Relaxed structures from a DFT study of SiHBr2 adsorbed on Si-terminated C49-TiSi2(021) (axes a < c < b)

They can include metastable forms and reference structures, such as a clean host or a free molecule. Learned potentials proposed many of the starting structures, and made any amorphous part.

A slab (Br2HSi61Ti30), relaxed in rev-vdW-DF2 with the first 50 atoms held:
94
Lattice="11.7086 0 0 -1.6479 11.592 0 0 0 25" pbc="T T F"
Si 1.822 2.099 6
Si 10.859 4.418 6
Si 8.188 6.736 6
Si 5.517 9.055 6
Si 2.845 11.373 6
Si 8.806 2.053 6.371
Si 6.135 4.371 6.371
Si 3.464 6.689 6.371
Si 0.793 9.008 6.371
Si 9.83 11.326 6.371
Ti 7.108 0.096 7.026
Ti 4.437 2.414 7.026
Ti 1.766 4.732 7.026
Ti -0.906 7.051 7.026
Ti 8.132 9.369 7.026
Ti 11.299 2.226 7.299
Ti 8.627 4.544 7.299
Ti 5.956 6.863 7.299
Ti 3.285 9.181 7.299
Ti 0.614 11.499 7.299
Si 9.6 0.269 7.954
Si 6.929 2.587 7.954
Si 4.258 4.906 7.954
Si 1.586 7.224 7.954
Si -1.085 9.543 7.954
Si 4.876 0.222 8.325
Si 2.205 2.541 8.325
Si -0.466 4.859 8.325
Si 8.571 7.177 8.325
Si 5.9 9.496 8.325
Si 0.732 0.844 9.162
Si 9.77 3.162 9.162
Si 7.098 5.481 9.162
Si 4.427 7.799 9.162
Si 1.756 10.117 9.162
Si 7.717 0.797 9.533
Si 5.045 3.115 9.533
Si 2.374 5.434 9.533
Si -0.297 7.752 9.533
Si 8.74 10.07 9.533
Ti 3.347 1.158 10.188
Ti 0.676 3.477 10.188
Ti 9.713 5.795 10.188
Ti 7.042 8.114 10.188
Ti 4.371 10.432 10.188
Ti 10.209 0.97 10.46
Ti 7.538 3.289 10.46
Ti 4.866 5.607 10.46
Ti 2.195 7.926 10.46
Ti -0.476 10.244 10.46
Si 5.834 1.333 11.13
Si 3.156 3.665 11.145
Si 0.532 5.965 11.121
Si 9.548 8.293 11.129
Si 6.859 10.625 11.121
Si 1.144 1.301 11.506
Si 10.151 3.591 11.481
Si 7.472 5.893 11.465
Si 4.808 8.252 11.483
Si 2.148 10.597 11.489
Si 8.687 1.916 12.318
Si 5.978 4.221 12.306
Si 0.694 8.88 12.326
Si 9.729 11.19 12.317
Si 3.442 6.655 12.551
Si 3.915 1.815 12.779
Si 1.21 4.13 12.801
Si 10.377 6.401 12.764
Si 7.622 8.849 12.775
Si 4.945 11.125 12.793
Ti 11.245 2.12 13.323
Ti 8.533 4.452 13.293
Ti 5.975 6.792 13.299
Ti 3.221 9.23 13.319
Ti 0.557 11.416 13.338
Ti 6.45 2.062 13.612
Ti 3.716 4.331 13.628
Ti 1.142 6.666 13.627
Ti 10.175 8.994 13.601
Ti 7.485 11.333 13.598
Si 8.391 6.933 14.008
Si 4.783 0.166 14.347
Si 2.087 2.349 14.293
Si 10.923 4.521 14.396
Si 5.852 9.465 14.417
Si 8.885 2.159 14.639
Si 6.147 4.487 14.616
Si 0.971 9.093 14.639
Si 9.902 11.42 14.63
Si 4.326 7.675 14.998
Br 2.595 5.54 15.704
Si -0.161 6.333 15.744
Br 9.445 7.83 16.081
H -0.003 6.197 17.228

A slab (Br2HSi61Ti30), relaxed in rev-vdW-DF2 with the first 50 atoms held:
94
Lattice="11.7086 0 0 -1.6479 11.592 0 0 0 25" pbc="T T F"
Si 1.822 2.099 6
Si 10.859 4.418 6
Si 8.188 6.736 6
Si 5.517 9.055 6
Si 2.845 11.373 6
Si 8.806 2.053 6.371
Si 6.135 4.371 6.371
Si 3.464 6.689 6.371
Si 0.793 9.008 6.371
Si 9.83 11.326 6.371
Ti 7.108 0.096 7.026
Ti 4.437 2.414 7.026
Ti 1.766 4.732 7.026
Ti -0.906 7.051 7.026
Ti 8.132 9.369 7.026
Ti 11.299 2.226 7.299
Ti 8.627 4.544 7.299
Ti 5.956 6.863 7.299
Ti 3.285 9.181 7.299
Ti 0.614 11.499 7.299
Si 9.6 0.269 7.954
Si 6.929 2.587 7.954
Si 4.258 4.906 7.954
Si 1.586 7.224 7.954
Si -1.085 9.543 7.954
Si 4.876 0.222 8.325
Si 2.205 2.541 8.325
Si -0.466 4.859 8.325
Si 8.571 7.177 8.325
Si 5.9 9.496 8.325
Si 0.732 0.844 9.162
Si 9.77 3.162 9.162
Si 7.098 5.481 9.162
Si 4.427 7.799 9.162
Si 1.756 10.117 9.162
Si 7.717 0.797 9.533
Si 5.045 3.115 9.533
Si 2.374 5.434 9.533
Si -0.297 7.752 9.533
Si 8.74 10.07 9.533
Ti 3.347 1.158 10.188
Ti 0.676 3.477 10.188
Ti 9.713 5.795 10.188
Ti 7.042 8.114 10.188
Ti 4.371 10.432 10.188
Ti 10.209 0.97 10.46
Ti 7.538 3.289 10.46
Ti 4.866 5.607 10.46
Ti 2.195 7.926 10.46
Ti -0.476 10.244 10.46
Si 5.845 1.336 11.137
Si 3.171 3.655 11.13
Si 0.501 5.973 11.13
Si 9.538 8.294 11.137
Si 6.872 10.616 11.156
Si 1.142 1.322 11.509
Si 10.185 3.635 11.509
Si 7.513 5.951 11.504
Si 4.808 8.238 11.483
Si 2.163 10.595 11.504
Si 8.712 1.941 12.326
Si 6.04 4.248 12.317
Si 3.357 6.566 12.329
Si 0.684 8.896 12.317
Si 9.733 11.217 12.326
Si 3.917 1.835 12.795
Si 1.256 4.145 12.801
Si 10.302 6.455 12.795
Si 7.63 8.782 12.86
Si 4.95 11.109 12.86
Ti 11.257 2.178 13.339
Ti 8.579 4.495 13.323
Ti 5.915 6.77 13.312
Ti 3.199 9.127 13.312
Ti 0.572 11.445 13.323
Ti 6.456 2.049 13.615
Ti 3.788 4.369 13.61
Ti 1.121 6.684 13.61
Ti 10.157 8.999 13.615
Ti 7.516 11.359 13.667
Si 4.743 0.145 14.349
Si 8.513 7.034 14.349
Si 5.649 9.207 14.271
Si 2.121 2.457 14.365
Si -0.537 4.764 14.365
Si 8.889 2.211 14.632
Si 6.213 4.465 14.632
Si 3.559 6.798 14.645
Si 0.875 9.098 14.632
Si 9.975 11.43 14.632
H 7.514 11.355 15.634
Si 6.543 10.237 16.127
Br 7.857 9.009 17.45
Br 5.142 11.365 17.449

A slab (Br2HSi61Ti30), relaxed in rev-vdW-DF2 with the first 50 atoms held:
94
Lattice="11.7086 0 0 -1.6479 11.592 0 0 0 25" pbc="T T F"
Si 1.822 2.099 6
Si 10.859 4.418 6
Si 8.188 6.736 6
Si 5.517 9.055 6
Si 2.845 11.373 6
Si 8.806 2.053 6.371
Si 6.135 4.371 6.371
Si 3.464 6.689 6.371
Si 0.793 9.008 6.371
Si 9.83 11.326 6.371
Ti 7.108 0.096 7.026
Ti 4.437 2.414 7.026
Ti 1.766 4.732 7.026
Ti -0.906 7.051 7.026
Ti 8.132 9.369 7.026
Ti 11.299 2.226 7.299
Ti 8.627 4.544 7.299
Ti 5.956 6.863 7.299
Ti 3.285 9.181 7.299
Ti 0.614 11.499 7.299
Si 9.6 0.269 7.954
Si 6.929 2.587 7.954
Si 4.258 4.906 7.954
Si 1.586 7.224 7.954
Si -1.085 9.543 7.954
Si 4.876 0.222 8.325
Si 2.205 2.541 8.325
Si -0.466 4.859 8.325
Si 8.571 7.177 8.325
Si 5.9 9.496 8.325
Si 0.732 0.844 9.162
Si 9.77 3.162 9.162
Si 7.098 5.481 9.162
Si 4.427 7.799 9.162
Si 1.756 10.117 9.162
Si 7.717 0.797 9.533
Si 5.045 3.115 9.533
Si 2.374 5.434 9.533
Si -0.297 7.752 9.533
Si 8.74 10.07 9.533
Ti 3.347 1.158 10.188
Ti 0.676 3.477 10.188
Ti 9.713 5.795 10.188
Ti 7.042 8.114 10.188
Ti 4.371 10.432 10.188
Ti 10.209 0.97 10.46
Ti 7.538 3.289 10.46
Ti 4.866 5.607 10.46
Ti 2.195 7.926 10.46
Ti -0.476 10.244 10.46
Si 5.844 1.336 11.13
Si 3.172 3.657 11.137
Si 9.54 8.291 11.137
Si 6.866 10.611 11.13
Si 0.506 5.979 11.157
Si 1.147 1.315 11.504
Si 10.15 3.601 11.483
Si 7.506 5.957 11.504
Si 4.837 8.277 11.509
Si 2.171 10.59 11.509
Si 8.699 1.929 12.329
Si 6.027 4.26 12.317
Si 3.366 6.58 12.326
Si 0.698 8.896 12.326
Si 9.735 11.203 12.317
Si 3.936 1.818 12.795
Si 7.612 8.79 12.795
Si 4.95 11.1 12.801
Si 1.264 4.145 12.86
Si 10.292 6.471 12.861
Ti 11.257 2.132 13.312
Ti 8.541 4.49 13.312
Ti 5.915 6.808 13.323
Ti 3.244 9.134 13.339
Ti 0.565 11.451 13.323
Ti 6.463 2.047 13.61
Ti 3.791 4.362 13.615
Ti 10.151 9.004 13.615
Ti 7.483 11.324 13.61
Ti 1.15 6.722 13.667
Si 2.148 2.397 14.349
Si 10.991 4.569 14.27
Si 8.437 7.101 14.35
Si 4.805 0.128 14.365
Si 5.816 9.412 14.365
Si 8.901 2.161 14.645
Si 6.217 4.46 14.632
Si 3.609 6.793 14.632
Si 0.875 9.167 14.632
Si 9.907 11.42 14.632
H 1.143 6.717 15.636
Si 0.174 5.596 16.13
Br 1.489 4.369 17.452
Br 10.478 6.72 17.453

A slab (Br2HSi61Ti30), relaxed in rev-vdW-DF2 with the first 50 atoms held:
94
Lattice="11.7086 0 0 -1.6479 11.592 0 0 0 25" pbc="T T F"
Si 1.822 2.099 6
Si 10.859 4.418 6
Si 8.188 6.736 6
Si 5.517 9.055 6
Si 2.845 11.373 6
Si 8.806 2.053 6.371
Si 6.135 4.371 6.371
Si 3.464 6.689 6.371
Si 0.793 9.008 6.371
Si 9.83 11.326 6.371
Ti 7.108 0.096 7.026
Ti 4.437 2.414 7.026
Ti 1.766 4.732 7.026
Ti -0.906 7.051 7.026
Ti 8.132 9.369 7.026
Ti 11.299 2.226 7.299
Ti 8.627 4.544 7.299
Ti 5.956 6.863 7.299
Ti 3.285 9.181 7.299
Ti 0.614 11.499 7.299
Si 9.6 0.269 7.954
Si 6.929 2.587 7.954
Si 4.258 4.906 7.954
Si 1.586 7.224 7.954
Si -1.085 9.543 7.954
Si 4.876 0.222 8.325
Si 2.205 2.541 8.325
Si -0.466 4.859 8.325
Si 8.571 7.177 8.325
Si 5.9 9.496 8.325
Si 0.732 0.844 9.162
Si 9.77 3.162 9.162
Si 7.098 5.481 9.162
Si 4.427 7.799 9.162
Si 1.756 10.117 9.162
Si 7.717 0.797 9.533
Si 5.045 3.115 9.533
Si 2.374 5.434 9.533
Si -0.297 7.752 9.533
Si 8.74 10.07 9.533
Ti 3.347 1.158 10.188
Ti 0.676 3.477 10.188
Ti 9.713 5.795 10.188
Ti 7.042 8.114 10.188
Ti 4.371 10.432 10.188
Ti 10.209 0.97 10.46
Ti 7.538 3.289 10.46
Ti 4.866 5.607 10.46
Ti 2.195 7.926 10.46
Ti -0.476 10.244 10.46
Si 3.174 3.655 11.137
Si 0.5 5.974 11.13
Si 9.539 8.291 11.13
Si 6.866 10.612 11.137
Si 5.849 1.343 11.157
Si 1.14 1.321 11.504
Si 10.179 3.64 11.509
Si 7.514 5.953 11.509
Si 4.842 8.27 11.504
Si 2.136 10.556 11.483
Si 8.709 1.943 12.326
Si 6.041 4.259 12.326
Si 3.369 6.567 12.317
Si 0.685 8.884 12.328
Si 9.722 11.215 12.317
Si 1.246 4.153 12.795
Si 10.293 6.463 12.801
Si 7.631 8.773 12.795
Si 3.926 1.835 12.86
Si 4.959 11.101 12.86
Ti 11.257 2.171 13.323
Ti 8.586 4.497 13.34
Ti 5.908 6.814 13.323
Ti 3.243 9.088 13.312
Ti 0.527 11.445 13.312
Ti 3.785 4.367 13.615
Ti 1.117 6.687 13.61
Ti 10.158 9.002 13.61
Ti 7.486 11.317 13.615
Ti 6.493 2.085 13.668
Si 2.072 2.464 14.35
Si 5.843 9.353 14.35
Si 2.977 11.525 14.27
Si -0.55 4.775 14.365
Si 8.5 7.083 14.365
Si 8.952 2.156 14.632
Si 6.217 4.53 14.632
Si 3.541 6.784 14.632
Si 0.887 9.116 14.645
Si 9.913 11.416 14.632
H 6.49 2.082 15.637
Si 5.518 0.962 16.128
Br 4.114 2.086 17.451
Br 5.181 11.322 17.451

A slab (Br2HSi61Ti30), relaxed in rev-vdW-DF2 with the first 50 atoms held:
94
Lattice="11.7086 0 0 -1.6479 11.592 0 0 0 25" pbc="T T F"
Si 1.822 2.099 6
Si 10.859 4.418 6
Si 8.188 6.736 6
Si 5.517 9.055 6
Si 2.845 11.373 6
Si 8.806 2.053 6.371
Si 6.135 4.371 6.371
Si 3.464 6.689 6.371
Si 0.793 9.008 6.371
Si 9.83 11.326 6.371
Ti 7.108 0.096 7.026
Ti 4.437 2.414 7.026
Ti 1.766 4.732 7.026
Ti -0.906 7.051 7.026
Ti 8.132 9.369 7.026
Ti 11.299 2.226 7.299
Ti 8.627 4.544 7.299
Ti 5.956 6.863 7.299
Ti 3.285 9.181 7.299
Ti 0.614 11.499 7.299
Si 9.6 0.269 7.954
Si 6.929 2.587 7.954
Si 4.258 4.906 7.954
Si 1.586 7.224 7.954
Si -1.085 9.543 7.954
Si 4.876 0.222 8.325
Si 2.205 2.541 8.325
Si -0.466 4.859 8.325
Si 8.571 7.177 8.325
Si 5.9 9.496 8.325
Si 0.732 0.844 9.162
Si 9.77 3.162 9.162
Si 7.098 5.481 9.162
Si 4.427 7.799 9.162
Si 1.756 10.117 9.162
Si 7.717 0.797 9.533
Si 5.045 3.115 9.533
Si 2.374 5.434 9.533
Si -0.297 7.752 9.533
Si 8.74 10.07 9.533
Ti 3.347 1.158 10.188
Ti 0.676 3.477 10.188
Ti 9.713 5.795 10.188
Ti 7.042 8.114 10.188
Ti 4.371 10.432 10.188
Ti 10.209 0.97 10.46
Ti 7.538 3.289 10.46
Ti 4.866 5.607 10.46
Ti 2.195 7.926 10.46
Ti -0.476 10.244 10.46
Si 5.843 1.338 11.135
Si 3.177 3.655 11.135
Si 0.503 5.974 11.143
Si 9.537 8.299 11.132
Si 6.868 10.611 11.134
Si 1.146 1.315 11.511
Si 10.157 3.608 11.485
Si 7.505 5.957 11.507
Si 4.845 8.282 11.512
Si 2.174 10.599 11.514
Si 8.703 1.932 12.323
Si 6.03 4.262 12.322
Si 3.38 6.585 12.315
Si 0.702 8.908 12.32
Si 9.737 11.208 12.325
Si 3.927 1.82 12.814
Si 1.281 4.138 12.844
Si 10.282 6.483 12.826
Si 7.616 8.783 12.812
Si 4.952 11.103 12.806
Ti 11.252 2.153 13.319
Ti 8.557 4.49 13.307
Ti 5.908 6.808 13.332
Ti 3.244 9.134 13.335
Ti 0.567 11.441 13.337
Ti 6.467 2.051 13.618
Ti 3.785 4.367 13.62
Ti 1.142 6.707 13.569
Ti 10.155 8.996 13.618
Ti 7.487 11.325 13.619
Si -0.645 4.667 14.245
Si 4.807 0.125 14.367
Si 2.128 2.418 14.371
Si 8.462 7.083 14.364
Si 5.812 9.411 14.365
Si 8.903 2.163 14.644
Si 6.22 4.465 14.638
Si 3.549 6.789 14.628
Si 0.877 9.095 14.637
Si 9.911 11.42 14.641
Si -0.627 5.171 16.539
H 10.57 6.526 16.882
Br 1.387 4.96 17.503
Br 9.697 3.711 17.575
